Relaxed structures from a DFT study of ZnBr2 (I41/acd)

They can include metastable forms and reference structures, such as a clean host or a free molecule. Learned potentials proposed many of the starting structures, and made any amorphous part.

A crystal (ZnBr2), relaxed in rev-vdW-DF2:
{"group": "I4_1/acd", "origin": 2, "cell": {"a": 11.364, "c": 22.001}, "sites": [["Br", "16d", 0, 0.25, 0.0047], ["Br", "16e", 0.2414, 0, 0.75], ["Br", "32g", 0.0094, 0.0007, 0.1245], ["Zn", "32g", 0.1147, 0.1244, 0.8127]]}
